Relaxed structures from a DFT study of the reaction NH3(g) + CH3* → NH2* + CH4(g) (exchange with a surface group; the molecule's H atom bonds to the surface group's C atom, and the rest of the molecule stays on the surface) at a surface Ga atom on otherwise H-covered GaN(0001), strained by +1.5% in its plane

They can include metastable forms and reference structures, such as a clean host or a free molecule. Learned potentials proposed many of the starting structures, and made any amorphous part.

A slab (B3CF9Ga48H23N49), relaxed in r2SCAN+rVV10 with the first 45 atoms held:
133
Lattice="11.1702 0 0 -5.5851 9.6737 0 0 0 27.5" pbc="T T F"
F 3.146 1.156 6
F 8.596 2.146 6
F -0.572 3.147 6
F -2.439 4.38 6
F 3.011 5.371 6
F 5.013 6.372 6
F 3.146 7.605 6
F -2.574 8.595 6
F -0.572 9.596 6
B 3.723 0 6.457
B -1.862 3.225 6.457
B 3.723 6.449 6.457
H 9.309 0 6.987
H 0.931 1.612 6.987
H 6.516 1.612 6.987
H 3.723 3.225 6.987
H 0.931 4.837 6.987
H 6.516 4.837 6.987
H -1.862 6.449 6.987
H -4.654 8.061 6.987
H 0.931 8.061 6.987
N 3.723 0 7.997
N 9.309 0 7.997
N 0.931 1.612 7.997
N 6.516 1.612 7.997
N -1.862 3.225 7.997
N 3.723 3.225 7.997
N 0.931 4.837 7.997
N 6.516 4.837 7.997
N -1.862 6.449 7.997
N 3.723 6.449 7.997
N -4.654 8.061 7.997
N 0.931 8.061 7.997
Ga 1.862 0 8.628
Ga 7.447 0 8.628
Ga -0.931 1.612 8.628
Ga 4.654 1.612 8.628
Ga 1.862 3.225 8.628
Ga 7.447 3.225 8.628
Ga -0.931 4.837 8.628
Ga 4.654 4.837 8.628
Ga -3.723 6.449 8.628
Ga 1.862 6.449 8.628
Ga -0.931 8.061 8.628
Ga 4.654 8.061 8.628
N 1.857 0 10.575
N 7.447 0 10.56
N -0.928 1.609 10.575
N 4.655 1.617 10.576
N 1.862 3.225 10.562
N 7.442 3.226 10.575
N -0.928 4.841 10.575
N 4.657 4.831 10.57
N 1.856 6.448 10.57
N 7.446 6.449 10.561
N -0.928 8.058 10.575
N 4.657 8.066 10.57
Ga 3.723 0 11.2
Ga 0.932 1.614 11.202
Ga 6.516 1.611 11.2
Ga -1.862 3.225 11.199
Ga 3.724 3.228 11.207
Ga 0.934 4.838 11.205
Ga 6.511 4.838 11.206
Ga -1.863 6.449 11.2
Ga 3.724 6.447 11.195
Ga 0.934 8.059 11.203
Ga 6.513 8.061 11.203
Ga 3.724 9.671 11.202
N 0.933 1.617 13.142
N 6.519 1.609 13.138
N 3.719 3.231 13.145
N 0.938 4.835 13.143
N 6.51 4.844 13.144
N -1.866 6.449 13.138
N 3.724 6.446 13.143
N 0.938 8.062 13.14
N 6.514 8.056 13.139
N 3.719 9.669 13.138
N 3.723 -0.001 13.17
N -1.862 3.225 13.169
Ga 4.669 1.644 13.76
Ga 10.252 1.582 13.757
Ga 1.863 3.226 13.813
Ga 7.413 3.229 13.758
Ga 4.653 4.834 13.794
Ga -0.911 4.864 13.758
Ga 1.862 6.449 13.78
Ga 7.445 6.45 13.801
Ga -0.91 8.034 13.757
Ga 4.655 8.063 13.776
Ga -3.757 9.67 13.759
Ga 1.863 9.673 13.8
N 1.846 0.001 15.726
N 7.448 0 15.716
N 4.668 1.624 15.72
N 10.245 1.598 15.722
N 1.859 3.224 15.731
N 7.428 3.226 15.723
N 4.655 4.829 15.734
N -0.926 4.853 15.723
N 1.856 6.45 15.714
N -3.722 6.453 15.716
N -0.921 8.045 15.724
N 4.659 8.07 15.707
Ga 3.726 0 15.964
Ga -1.863 3.226 15.967
Ga 3.724 6.453 16.227
Ga 6.532 1.586 16.447
Ga 0.945 4.832 16.43
Ga 6.519 4.861 16.433
Ga 6.513 8.042 16.421
Ga 0.95 8.071 16.423
Ga 3.708 9.663 16.426
Ga 0.94 1.637 16.454
Ga 3.708 3.225 16.463
Ga -1.891 6.45 16.453
H 0.9 1.585 18.005
H 6.524 1.613 18
H 0.932 4.884 17.989
H 6.523 4.871 17.992
H -1.862 6.455 18.004
H 0.974 8.045 17.988
H 6.464 8.039 17.986
H 3.728 9.631 17.987
N 3.727 6.548 18.269
C 3.726 3.134 18.435
H 2.865 6.985 18.594
H 4.513 7.118 18.581
H 3.804 5.627 18.695
H 3.69 2.09 18.757
H 2.851 3.625 18.868
H 4.643 3.556 18.851

A slab (B3F9Ga48H19N49), relaxed in r2SCAN+rVV10 with the first 45 atoms held:
128
Lattice="11.1702 0 0 -5.5851 9.6737 0 0 0 27.5" pbc="T T F"
F 3.146 1.156 6
F 8.596 2.146 6
F -0.572 3.147 6
F -2.439 4.38 6
F 3.011 5.371 6
F 5.013 6.372 6
F 3.146 7.605 6
F -2.574 8.595 6
F -0.572 9.596 6
B 3.723 0 6.457
B -1.862 3.225 6.457
B 3.723 6.449 6.457
H 9.309 0 6.987
H 0.931 1.612 6.987
H 6.516 1.612 6.987
H 3.723 3.225 6.987
H 0.931 4.837 6.987
H 6.516 4.837 6.987
H -1.862 6.449 6.987
H -4.654 8.061 6.987
H 0.931 8.061 6.987
N 3.723 0 7.997
N 9.309 0 7.997
N 0.931 1.612 7.997
N 6.516 1.612 7.997
N -1.862 3.225 7.997
N 3.723 3.225 7.997
N 0.931 4.837 7.997
N 6.516 4.837 7.997
N -1.862 6.449 7.997
N 3.723 6.449 7.997
N -4.654 8.061 7.997
N 0.931 8.061 7.997
Ga 1.862 0 8.628
Ga 7.447 0 8.628
Ga -0.931 1.612 8.628
Ga 4.654 1.612 8.628
Ga 1.862 3.225 8.628
Ga 7.447 3.225 8.628
Ga -0.931 4.837 8.628
Ga 4.654 4.837 8.628
Ga -3.723 6.449 8.628
Ga 1.862 6.449 8.628
Ga -0.931 8.061 8.628
Ga 4.654 8.061 8.628
N 4.659 1.617 10.57
N 10.239 1.608 10.575
N 1.857 3.225 10.559
N 7.445 3.236 10.57
N -0.928 4.85 10.578
N 4.657 4.836 10.574
N -3.721 6.45 10.568
N 1.858 6.451 10.582
N -0.928 8.052 10.567
N 4.659 8.058 10.578
N -3.735 9.671 10.567
N 1.864 9.662 10.555
Ga 0.932 1.608 11.202
Ga 6.533 1.611 11.173
Ga -1.858 3.232 11.196
Ga 3.72 3.229 11.192
Ga 0.93 4.839 11.205
Ga 6.512 4.843 11.21
Ga 3.723 6.446 11.213
Ga -1.861 6.459 11.224
Ga -4.652 8.061 11.214
Ga 0.919 8.06 11.216
Ga -1.868 9.663 11.181
Ga 3.725 9.666 11.197
N 0.932 1.61 13.138
N 6.557 1.604 13.092
N 3.71 3.222 13.127
N 0.933 4.835 13.146
N -1.872 9.667 13.12
N 3.725 9.659 13.133
N -1.855 3.238 13.162
N 6.502 4.843 13.158
N 3.723 6.436 13.193
N -1.865 6.471 13.171
N -4.645 8.06 13.153
N 0.908 8.066 13.159
Ga 4.69 1.6 13.663
Ga 10.247 1.584 13.741
Ga 7.422 3.224 13.744
Ga 1.862 0.003 13.795
Ga 1.851 3.217 13.793
Ga 4.655 4.787 13.792
Ga -0.915 4.88 13.772
Ga -3.726 6.452 13.829
Ga 1.822 6.457 13.775
Ga -0.949 8.091 13.844
Ga 4.677 8.078 13.775
Ga 1.867 9.666 13.792
N 4.766 1.617 15.538
N 1.843 0.02 15.732
N 10.214 1.595 15.692
N 1.847 3.202 15.725
N 7.448 3.242 15.704
N -0.91 4.871 15.74
N 7.435 6.442 15.746
N 1.83 6.454 15.736
N 4.663 8.051 15.737
N 1.877 9.66 15.705
N 4.619 4.757 15.818
N -0.97 8.137 15.81
Ga -1.852 3.242 15.963
Ga 3.707 6.431 16.003
Ga 3.705 0.166 16.298
Ga 3.692 3.032 16.302
Ga 0.881 1.608 16.429
Ga 6.554 1.595 16.361
Ga 3.693 9.662 16.449
Ga 0.952 4.818 16.462
Ga 6.537 4.843 16.477
Ga -1.889 6.489 16.485
Ga -4.631 8.057 16.462
Ga 0.918 8.105 16.47
N 3.571 1.605 17.815
H 6.466 1.632 17.92
H 9.322 0.012 17.998
H 0.755 1.64 17.979
H 0.994 4.808 18.015
H 6.52 4.777 18.029
H -1.867 6.424 18.035
H -4.644 8.089 18.015
H 0.97 8.08 18.022
H 4.433 1.605 18.359
H 2.792 1.6 18.469
